Relaxed crystal structures

Pd8Si (P-31m), relaxed in r2SCAN:
{"group": "P-31m", "cell": {"a": 4.773, "c": 6.636}, "sites": [["Pd", "2c", "1/3", "2/3", 0], ["Pd", "6k", 0.3264, 0, 0.3271], ["Si", "1a", 0, 0, 0]]}

Pd8Si (Cmcm), relaxed in r2SCAN:
{"group": "Cmcm", "cell": {"a": 3.817, "b": 8.668, "c": 16.036}, "sites": [["Pd", "4a", 0, 0, 0], ["Pd", "8f", 0, 0.3033, 0.0563], ["Pd", "8f", 0, 0.6104, 0.1149], ["Pd", "8f", 0, 0.9077, 0.1668], ["Pd", "4c", 0, 0.2057, 0.25], ["Si", "4c", 0, 0.5005, 0.25]]}

Pd (Cmcm), no spin, relaxed in r2SCAN:
{"group": "Cmcm", "cell": {"a": 2.719, "b": 9.096, "c": 19.476}, "sites": [["Pd", "4a", 0, 0, 0], ["Pd", "8f", 0, 0.2711, 0.0611], ["Pd", "8f", 0, 0.5414, 0.1242], ["Pd", "8f", 0, 0.8101, 0.1832], ["Pd", "4c", 0, 0.0775, 0.25]]}

Pd8Si (C2/m), relaxed in r2SCAN:
{"group": "C2/m", "cell": {"a": 8.708, "b": 3.803, "c": 16.114, "beta": 95.69}, "sites": [["Pd", "4i", 0.8524, 0, 0.0316], ["Pd", "4i", 0.5684, 0, 0.0828], ["Pd", "4i", 0.2857, 0, 0.1671], ["Pd", "4i", 0.5977, 0, 0.2495], ["Pd", "4i", 0.9043, 0, 0.3009], ["Pd", "4i", 0.2216, 0, 0.3598], ["Pd", "4i", 0.5316, 0, 0.4158], ["Pd", "4i", 0.8444, 0, 0.4725], ["Si", "4i", 0.99, 0, 0.1655]]}

Pd8Si (Pmmn), relaxed in r2SCAN:
{"group": "Pmmn", "origin": 2, "cell": {"a": 3.717, "b": 11.662, "c": 6.261}, "sites": [["Pd", "4e", 0.25, 0.0388, 0.8545], ["Pd", "4e", 0.25, 0.9185, 0.4443], ["Pd", "4e", 0.25, 0.1314, 0.2352], ["Pd", "2a", 0.25, 0.25, 0.6322], ["Pd", "2b", 0.25, 0.75, 0.0408], ["Si", "2b", 0.25, 0.75, 0.6561]]}

Pd8Si (Cmmm), relaxed in r2SCAN:
{"group": "Cmmm", "cell": {"a": 3.899, "b": 17.826, "c": 3.897}, "sites": [["Si", "2a", 0, 0, 0], ["Pd", "4i", 0, 0.4204, 0], ["Pd", "4j", 0, 0.0797, 0.5], ["Pd", "4i", 0, 0.194, 0], ["Pd", "4j", 0, 0.3058, 0.5]]}

Pd8Si (C2/m), relaxed in r2SCAN:
{"group": "C2/m", "cell": {"a": 8.715, "b": 3.796, "c": 16.894, "beta": 108.22}, "sites": [["Pd", "4i", 0.1663, 0, 0.0275], ["Pd", "4i", 0.5101, 0, 0.0876], ["Pd", "4i", 0.8374, 0, 0.1383], ["Pd", "4i", 0.1852, 0, 0.2218], ["Pd", "4i", 0.9377, 0, 0.3049], ["Pd", "4i", 0.6728, 0, 0.3561], ["Pd", "4i", 0.4034, 0, 0.4165], ["Pd", "4i", 0.136, 0, 0.4714], ["Si", "4i", 0.4795, 0, 0.2222]]}

Pd8Si (P4/mmm), relaxed in r2SCAN:
{"group": "P4/mmm", "cell": {"a": 3.912, "c": 17.703}, "sites": [["Pd", "1a", 0, 0, 0], ["Pd", "1c", 0.5, 0.5, 0], ["Pd", "4i", 0, 0.5, 0.1146], ["Si", "2g", 0, 0, 0.1947], ["Pd", "4i", 0, 0.5, 0.2746], ["Pd", "2g", 0, 0, 0.3892], ["Pd", "2h", 0.5, 0.5, 0.3898], ["Pd", "2e", 0, 0.5, 0.5]]}

Pd8Si (Pbcm), relaxed in r2SCAN:
{"group": "Pbcm", "cell": {"a": 4.754, "b": 7.027, "c": 15.933}, "sites": [["Pd", "4c", 0.1632, 0.25, 0], ["Pd", "8e", 0.6659, 0.101, 0.0552], ["Pd", "8e", 0.1573, 0.9523, 0.1162], ["Pd", "8e", 0.662, 0.805, 0.1663], ["Pd", "4d", 0.1657, 0.6581, 0.25], ["Si", "4d", 0.652, 0.5091, 0.25]]}
